Relaxed structures: amorphous Ti63Bi32Zr5 oxide

A learned potential made each cell by melting and quenching, and DFT then relaxed it at 0 K.

A cell of the glass, with its volume free (Bi12O66Ti22Zr2), relaxed in r2SCAN+rVV10:
102
Lattice="11.0062 0 0 0 11.0062 0 0 0 11.0062" pbc="T T T"
O 3.993 3.444 0.061
O 7.703 4.276 0.171
Ti 4.184 9.21 0.274
O 1.693 6.219 0.418
O 8.195 6.962 0.494
Ti 0.861 7.859 0.644
O 0.464 9.937 0.712
O 3.346 10.676 0.822
Bi 3.971 5.634 0.855
O 8.72 0.552 1.149
Bi 0.215 4.652 1.105
Ti 10.568 1.039 1.246
O 6.493 2.189 1.34
O 1.589 1.277 1.413
O 4.86 7.897 1.472
O 10.564 7.197 1.819
Bi 3.564 2.249 1.94
Ti 7.229 3.9 1.906
O 2.101 3.95 1.948
O 10.29 2.656 1.978
Ti 1.852 10.559 2.026
Ti 8.773 6.976 2.22
O 5.869 10.316 2.211
O 5.608 4.652 2.342
O 1.966 8.488 2.282
O 8.382 5.285 2.601
O 7.648 8.415 2.721
Zr 7.198 0.847 2.754
Ti 5.778 8.674 2.885
O 0.145 0.078 3.085
O 3.39 5.984 3.164
O 8.136 2.789 3.256
O 2.991 10.936 3.435
O 10.919 4.769 3.45
Ti 2.5 7.569 3.735
Ti 9.85 3.212 3.919
O 3.761 3.437 3.93
O 5.864 1.641 3.985
O 4.069 8.603 4.022
Zr 1.924 4.314 4.087
Ti 4.976 5.127 4.13
O 5.93 6.686 4.108
O 8.402 10.756 4.052
O 0.81 2.534 4.173
O 9.368 7.488 4.257
O 1.284 6.349 4.533
Ti 8.194 9.109 4.577
Ti 0.265 0.807 4.744
Ti 10.42 6.126 4.816
O 6.352 9.056 4.816
O 1.789 8.814 5.101
Ti 3.322 10.292 5.118
O 9.754 1.838 5.235
O 9.378 4.663 5.246
Ti 5.407 2.179 5.642
O 5.534 4.161 5.648
O 3.946 6.14 5.639
Ti 5.13 7.727 5.603
O 1.907 0.495 5.71
O 4.457 0.462 5.828
O 10.647 10.228 5.849
O 2.153 4.071 6.103
Ti 0.564 8.749 6.424
O 10.721 7.053 6.528
O 4.027 8.964 6.515
O 8.328 9.08 6.473
O 6.752 1.74 6.735
Ti 3.659 4.663 6.867
O 3.999 2.615 7.045
Bi 8.453 3.514 7.078
Bi 8.002 6.956 7.111
O 5.915 7.271 7.155
Bi 9.053 0.074 7.293
Ti 2.525 1.42 7.283
O 10.685 3.96 7.601
O 0.628 1.117 7.83
O 2.462 5.947 7.934
O 1.587 8.787 7.917
Bi 5.559 10.868 8.141
O 3.238 0.168 8.297
Bi 3.556 7.825 8.437
O 7.873 5.072 8.512
O 9.195 2.196 8.647
O 4.499 4.522 8.566
Bi 0.42 5.819 8.57
O 10.167 9.86 8.685
Ti 0.119 2.632 8.904
O 2.256 2.633 8.857
O 8.001 7.577 9.093
O 7.628 10.8 9.184
Ti 4.063 2.966 9.303
O 5.461 1.643 9.418
Bi 1.108 10.526 9.522
O 5.127 9.446 9.786
O 0.456 4.084 10.029
Ti 7.342 5.898 10.173
O 10.793 7.801 10.199
Bi 8.914 9.048 10.334
O 10.833 1.372 10.447
Bi 7.612 1.738 10.351
O 5.645 6.178 10.369
O 2.698 8.412 10.524

A cell of the glass, with its volume free (Bi10O63Ti22Zr2), relaxed in r2SCAN+rVV10:
97
Lattice="10.6855 0 0 0 10.6855 0 0 0 10.6855" pbc="T T T"
Ti 3.34 7.465 0.077
O 10.332 9.64 0.096
Bi 3.13 0.907 0.235
O 6.808 8.056 0.174
Ti 6.851 1.486 0.268
Zr 7.883 5.249 0.36
O 3.084 5.227 0.661
Zr 4.782 3.897 0.91
O 6.51 10.342 0.945
O 10.62 2.997 1.007
O 0.278 5.787 0.952
O 1.929 7.892 1.023
O 5.97 5.573 1.095
Ti 1.355 4.393 1.164
O 5.243 1.849 1.538
O 4.382 7.746 1.648
O 2.652 2.795 1.735
Bi 10.375 8.167 1.677
O 8.156 1.476 1.772
O 8.484 4.136 2
O 8.087 6.523 2.23
Ti 6.175 7.146 2.219
Ti 9.531 2.589 2.376
Ti 7.486 10.275 2.531
O 0.438 1.483 2.899
O 9.229 9.843 2.889
O 4.961 3.831 2.995
Ti 2.916 8.214 2.957
O 1.183 4.336 3.061
O 6.778 8.715 3.063
O 1.249 9.128 3.097
Ti 5.209 2.024 3.414
Ti 1.997 2.68 3.473
Ti 8.832 5.363 3.54
O 6.488 0.527 3.812
O 2.693 6.623 3.775
O 5.604 6.56 3.78
O 3.557 1.39 3.924
O 10.35 6.382 3.963
O 3.843 9.322 4.026
O 9.541 3.628 4.052
Bi 0.107 10.617 4.35
Ti 1.265 5.715 4.629
O 2.815 3.882 4.864
O 6.05 2.592 5.026
Bi 4.893 4.882 5.016
O 7.843 5.578 5.077
O 9.047 1.48 5.164
O 1.15 1.963 5.15
Ti 3.486 0.013 5.435
Ti 7.294 1.178 5.479
Bi 6.094 8.441 5.515
O 0.591 4.473 5.819
Ti 10.078 3.028 5.865
O 1.988 9.943 5.945
O 1.384 7.003 6.093
O 7.679 10.025 6.077
Ti 2.136 2.98 6.487
Bi 10.113 8.043 6.539
O 4.708 9.868 6.47
O 4.448 6.705 6.579
O 3.474 1.657 6.721
O 8.723 3.633 6.893
Ti 7.872 5.259 6.913
O 6.121 4.622 7.067
O 6.938 7.244 7.228
O 6.941 1.366 7.28
Bi 2.85 8.127 7.314
O 9.454 6.252 7.385
O 0.543 2.678 7.452
O 3.068 4.203 7.535
O 9.834 0.381 7.962
Ti 8.026 10.607 8.018
Bi 5.11 2.418 8.143
Ti 5.434 6.171 8.166
O 0.781 8.499 8.23
O 8.959 8.831 8.355
O 6.655 9.47 8.718
O 7.184 5.859 9.071
O 2.606 6.543 9.149
Ti 0.19 10.015 9.147
Ti 7.627 7.732 9.178
Ti 2.964 4.673 9.288
Bi 10.66 5.998 9.347
O 5 7.598 9.25
Bi 10.283 2.46 9.446
O 4.817 4.878 9.407
O 1.496 0.59 9.473
O 7.973 1.034 9.618
O 9.242 4.369 9.684
O 5.218 0.746 9.784
O 1.287 3.994 9.836
O 3.675 2.822 9.983
Ti 5.571 9.386 10.176
O 9.003 6.999 10.345
O 3.672 9.312 10.288
O 6.655 3.321 10.666

A cell of the glass, with its volume free (Bi12O66Ti23Zr), relaxed in r2SCAN+rVV10:
102
Lattice="10.9446 0 0 0 10.9446 0 0 0 10.9446" pbc="T T T"
O 4.491 6.199 0.131
Ti 5.419 4.644 0.386
O 7.053 5.775 0.463
Bi 5.824 8.064 0.507
O 6.413 2.717 0.569
Ti 5.693 0.872 0.705
Ti 10.338 3.91 0.845
O 3.795 8.377 1.161
O 1.07 8.473 1.157
O 0.367 0.159 1.308
Ti 9.531 0.421 1.331
O 3.852 3.931 1.3
Bi 2.634 6.551 1.325
O 9.022 9.513 1.282
O 5.62 10.145 1.302
O 9.579 2.35 1.719
O 7.562 0.893 1.838
O 0.624 4.49 1.922
Ti 7.718 2.868 2.026
O 8.773 4.517 1.999
O 2.797 10.716 1.996
O 6.172 4.312 2.337
Ti 7.561 5.937 2.424
O 4.981 1.443 2.488
Ti 1.186 9.947 2.468
O 8.944 7.098 2.574
O 6.144 7.251 2.578
Ti 4.69 3.24 2.747
Ti 8.965 8.876 3.013
O 9.423 0.066 3.347
Bi 4.349 10.234 3.391
O 10.869 8.89 3.588
O 7.33 9.624 3.566
Ti 7.594 0.609 3.787
O 7.424 2.482 3.776
O 3.994 6.295 3.837
O 2.488 8.86 3.841
O 0.946 0.236 4.016
Bi 10.658 4.669 3.966
O 1.236 6.197 4.11
O 7.213 5.724 4.273
O 4.173 3.511 4.431
Ti 5.664 6.778 4.412
O 1.274 3.279 4.531
O 3.308 0.76 4.755
Ti 1.341 7.91 4.785
O 6.16 0.168 4.995
Ti 10.376 10.542 4.976
Ti 1.644 1.673 5.208
O 8.991 8.945 5.152
Bi 3.073 5.216 5.481
O 6.026 8.305 5.493
O 8.587 0.448 5.574
O 9.358 3.354 5.714
O 9.643 6.305 5.795
Ti 7.297 9.604 5.804
Bi 4.807 1.75 5.996
O 0.102 1.038 6.079
O 5.214 5.86 6.088
O 0.302 9.077 6.063
O 2.216 7.298 6.327
Bi 8.002 4.89 6.399
Ti 9.143 1.864 6.813
O 2.7 2.261 6.804
Ti 9.876 7.819 6.76
O 4.116 10.734 7.292
Bi 2.017 10.198 7.409
O 8.359 8.492 7.46
O 6.739 10.362 7.518
O 7.634 2.509 7.638
Bi 5.196 7.239 7.765
O 9.596 0.353 8.059
O 10.415 2.632 8.089
O 1.177 4.931 8.15
O 9.232 5.24 8.184
O 5.096 1.894 8.311
O 3.579 5.961 8.267
O 0.021 7.424 8.258
Ti 1.952 6.753 8.385
O 6.826 6.162 8.637
Ti 5.404 10.877 8.633
O 2.491 8.623 8.709
Ti 10.672 4.317 8.925
Bi 3.158 2.547 9.041
O 1.644 0.781 9.074
Ti 10.723 1.233 9.346
Bi 8.495 9.866 9.301
Ti 6.817 2.698 9.429
O 5.41 3.957 9.636
O 4.949 9.415 9.651
O 10.688 9.66 9.748
Ti 8.183 5.783 9.785
O 6.708 0.777 9.93
O 8.174 3.757 9.984
O 8.801 7.511 10.175
O 1.651 6.687 10.265
O 0.221 2.947 10.359
Zr 10.804 7.826 10.427
O 9.334 0.898 10.508
O 4.14 0.955 10.545
O 10.178 5.375 10.541
Bi 2.913 9.935 10.783

A cell of the glass, with its volume free (Bi12O66Ti22Zr2), relaxed in r2SCAN+rVV10:
102
Lattice="11.0096 0 0 0 11.0096 0 0 0 11.0096" pbc="T T T"
Bi 7.778 6.468 0.127
Ti 10.145 9.91 0.103
O 4.136 5.278 0.185
O 1.154 5.825 0.201
O 5.086 2.754 0.272
O 3.506 8.166 0.359
Bi 1.712 0.757 0.578
Ti 9.826 2.604 0.561
O 6.767 4.615 0.588
O 5.927 7.615 0.572
Zr 1.518 7.85 0.562
Bi 6.804 0.948 0.815
O 10.546 0.823 0.883
O 1.183 9.789 0.901
O 5.6 10.08 0.862
O 0.603 3.311 1.469
Ti 0.046 5.185 1.529
Ti 4.513 6.795 1.492
Ti 5.037 3.707 1.898
O 9.352 5.804 2.042
O 9.879 9.519 2.013
O 8.966 2.615 2.146
O 7.845 7.795 2.081
O 2.793 6.858 2.25
O 0.398 7.151 2.236
Ti 6.476 9.059 2.21
O 3.337 3.522 2.55
O 5.326 5.473 2.582
Ti 9.677 7.782 2.595
O 7.479 10.578 2.574
O 1.78 1.259 2.658
O 5.008 8.113 2.928
O 5.975 2.598 2.988
Bi 9.624 0.399 3.133
Ti 1.683 3.021 3.054
O 0.889 4.919 3.291
Bi 8.093 4.402 3.522
Ti 1.864 6.48 3.774
O 9.739 7.945 4.365
O 0.261 10.515 4.403
O 5.301 0.026 4.737
Bi 5.326 6.674 4.683
O 6.85 8.765 4.729
O 8.115 1.064 4.791
O 1.383 7.896 4.769
O 1.299 2.778 4.927
O 3.208 5.884 4.889
O 7.891 6.225 4.998
Zr 6.085 1.923 5.062
O 9.537 3.871 5.07
O 6.62 3.912 5.215
Ti 0.153 9.128 5.494
Ti 8.21 8.067 5.617
Bi 2.477 0.512 5.852
Ti 10.849 3.106 6.001
O 9.29 9.693 6.037
Ti 5.593 9.843 6.038
O 4.411 2.247 6.189
Ti 8.608 0.407 6.412
O 4.837 8.142 6.355
O 10.4 1.367 6.541
O 1.352 9.881 6.747
Bi 3.496 4.34 6.828
O 7.152 1.718 6.928
Bi 7.51 4.99 6.886
O 5.297 5.641 6.968
O 10.925 7.739 7.106
O 7.07 10.219 7.075
O 4.164 10.592 7.095
O 7.398 7.418 7.183
O 0.474 4.06 7.434
Bi 2.353 7.797 7.562
O 1.899 1.346 7.798
O 9.056 3.346 8.043
Ti 5.702 7.302 8.103
O 8.988 0.542 8.363
Ti 0.135 0.987 8.432
O 2.47 5.668 8.382
Bi 4.387 1.146 8.592
Ti 7.722 2.044 8.73
O 6.612 3.486 8.802
Ti 10.478 7.644 8.828
O 9.098 8.872 8.842
O 4.144 3.722 8.898
Ti 10.333 4.17 8.924
O 9.785 5.941 8.859
O 4.156 7.915 8.891
Ti 7.757 10.024 9.029
O 6.342 8.852 9.269
O 6.501 0.666 9.429
O 6.262 6.016 9.364
O 1.276 7.961 9.42
O 0.036 2.378 9.616
O 0.181 10.672 9.63
O 3.754 10.587 9.997
Ti 5.629 4.324 10.092
Bi 2.454 4.406 10.114
Ti 4.719 9.125 10.384
O 8.377 2.164 10.525
O 8.342 10.367 10.845
O 9.995 4.378 10.918
O 10.336 8.084 10.963

A cell of the glass, with its volume free (Bi10O63Ti22Zr2), relaxed in r2SCAN+rVV10:
97
Lattice="10.7717 0 0 0 10.7717 0 0 0 10.7717" pbc="T T T"
Ti 1.331 9.714 0.162
O 9.328 6.058 0.325
O 10.503 8.523 0.554
O 2.601 8.246 0.698
Ti 2.339 4.288 0.805
O 4.325 3.906 0.893
O 7.078 4.323 0.922
O 8.882 2.594 1.108
O 2.356 2.285 1.241
O 0.442 4.088 1.331
O 8.702 10.731 1.347
O 8.033 8.038 1.745
Ti 4.212 2.105 1.818
Ti 9.803 7.283 1.755
O 4.504 7.032 1.854
O 6.162 1.821 2
Bi 0.213 1.925 2.041
O 1.394 10.341 1.995
Bi 6.604 6.332 2.095
O 0.787 6.793 2.146
Ti 2.627 7.049 2.164
Ti 7.432 3.011 2.368
O 2.547 5.128 2.441
O 3.938 0.317 2.557
Ti 8.287 9.663 2.763
Ti 0.561 5 3.107
O 9.569 5.75 3.223
O 4.076 2.756 3.429
O 6.504 4.29 3.441
Ti 2.503 10.085 3.421
O 2.774 8.28 3.501
O 9.685 8.407 3.533
O 6.661 9.784 3.458
O 8.434 2.45 3.838
O 0.799 3.281 3.79
O 9.291 0.045 4.057
Bi 5.521 0.735 4.169
O 7.057 6.702 4.261
O 1.559 5.752 4.559
O 1.153 10.153 4.623
Zr 9.056 6.91 5.025
Bi 2.783 3.461 5.12
Ti 6.533 5.045 5.14
Ti 10.329 9.561 5.15
O 3.987 10.212 5.102
Bi 4.572 7.938 5.153
Ti 8.841 1.438 5.322
O 2.065 1.517 5.672
O 4.983 5.576 5.755
O 8.505 8.704 5.82
O 0.098 7.807 5.901
O 10.18 5.342 5.957
O 7.253 0.922 6.076
O 4.524 2.113 6.208
Ti 1.266 6.294 6.235
O 7.225 3.646 6.261
O 2.828 7.397 6.388
O 9.854 0.046 6.462
O 7.823 5.943 6.478
O 9.642 2.629 6.586
Ti 3.221 0.626 6.707
O 5.812 8.363 6.856
Ti 9.016 4.389 6.958
O 1.985 4.605 7.021
O 2.401 9.855 7.215
Bi 7.582 9.631 7.489
Bi 6.136 2.23 7.574
Bi 6.191 6.578 8.012
O 4.914 0.14 8.08
Ti 2.379 8.292 8.095
Bi 10.669 1.166 8.18
O 2.509 1.519 8.281
O 1.326 6.602 8.288
O 9.489 4.919 8.609
O 7.843 7.806 8.724
O 4.31 4.485 8.794
Ti 2.495 4.932 8.774
O 3.9 7.752 8.928
O 6.959 4.076 9.239
O 1.011 9.007 9.206
O 9.265 10.438 9.19
O 9.161 2.281 9.415
Bi 10 7.413 9.373
O 1.865 3.522 9.752
Ti 4.98 0.017 9.864
O 6.802 0.637 9.952
Ti 2.496 1.537 10.058
Ti 5.448 4.477 10.301
O 3.011 10.464 10.255
O 4.398 1.707 10.446
Zr 8.712 4.101 10.387
O 5.634 6.295 10.432
O 0.736 0.794 10.517
Ti 8.505 0.752 10.457
O 2.66 5.784 10.583
O 5.356 9.155 10.746
Ti 4.326 7.735 10.758

A cell of the glass, with its volume free (Bi12O66Ti22Zr2), relaxed in r2SCAN+rVV10:
102
Lattice="10.9023 0 0 0 10.9023 0 0 0 10.9023" pbc="T T T"
O 0.326 4.638 0.196
Bi 9.032 4.634 0.352
Ti 3.472 8.542 0.444
O 10.249 0.11 0.475
Bi 2.624 1.385 0.501
Ti 3.861 4.9 0.473
Ti 0.322 9.498 0.462
O 7.076 7.205 0.603
O 2.12 10.171 0.621
O 5.187 0.246 0.803
Ti 0.765 6.474 0.868
O 9.533 2.642 1.259
O 4.136 3.225 1.294
O 1.851 7.895 1.316
O 7.551 10.184 1.559
O 2.3 5.332 1.734
Ti 8.432 1.167 1.753
O 4.617 8.707 1.819
O 4.876 5.661 2.093
O 10.38 9.009 2.089
O 10.387 5.803 2.159
Ti 6.616 6.483 2.276
O 1.545 1.685 2.369
Bi 0.878 3.794 2.518
O 7.475 4.97 2.477
O 7.035 1.63 2.74
Zr 5.578 10.43 2.708
Ti 8.813 9.299 2.87
O 9.4 0.424 3.101
Bi 5.37 3.22 3.085
O 8.143 7.548 3.125
Bi 3.593 7.013 3.333
O 4.602 1.07 3.546
Bi 0.756 0.106 3.794
O 5.729 7.001 3.942
Bi 9.247 5.908 4.09
O 7.074 9.932 4.08
O 4.494 9.345 4.327
O 9.72 9.403 4.547
O 3.611 3.126 4.607
O 0.298 6.796 4.58
O 0.756 3.997 4.808
O 2.894 5.727 5.134
O 1.569 9.003 5.052
Bi 8.149 0.654 5.197
O 2.566 0.475 5.288
O 10.736 1.332 5.309
Ti 4.149 1.442 5.408
O 5.608 4.481 5.359
Bi 6.209 8.355 5.532
O 6.203 1.892 5.571
O 8.626 3.025 5.745
Ti 10.742 8.358 5.663
Ti 3.192 9.527 5.771
Ti 10.547 3.043 5.992
Ti 3.872 4.389 6.045
Ti 1.121 5.678 5.968
O 9.043 7.31 5.993
Ti 6.909 3.503 6.273
O 10.193 5.009 6.424
O 4.205 7.988 6.444
O 4.632 10.784 6.593
O 7.471 5.331 6.913
O 7.68 10.162 6.921
O 3.902 2.657 6.971
O 10.393 9.657 7.027
O 0.726 7.255 7.116
O 2.014 4.883 7.383
Ti 9.036 6.105 7.459
O 0.43 2.755 7.568
O 2.577 9.599 7.576
O 4.649 5.196 7.679
Bi 0.924 0.218 7.968
O 6.548 3.316 8.085
Ti 8.864 9.816 8.154
Bi 3.652 7.059 8.402
Ti 4.141 10.477 8.395
O 9.037 7.878 8.533
O 9.576 0.56 8.731
Ti 6.323 5.188 8.663
O 10.391 5.691 8.796
O 5.966 7.177 8.765
O 3.053 0.864 8.985
Bi 4.624 2.653 9.018
Ti 0.196 7.459 9.039
O 5.699 0.542 9.053
Zr 0.884 4.106 9.116
O 7.971 5.793 9.344
O 0.499 9.381 9.439
O 9.558 3.333 9.535
O 4.169 9.123 9.683
O 7.562 9.495 9.705
O 1.537 6.579 9.838
Ti 7.427 7.599 9.795
O 2.805 4.057 10.025
O 0.827 2.009 10.108
Ti 9.869 1.686 10.208
O 5.498 4.681 10.224
Ti 6.62 0.012 10.57
O 7.822 1.342 10.762
O 3.868 6.81 10.846
O 10.407 7.596 10.892
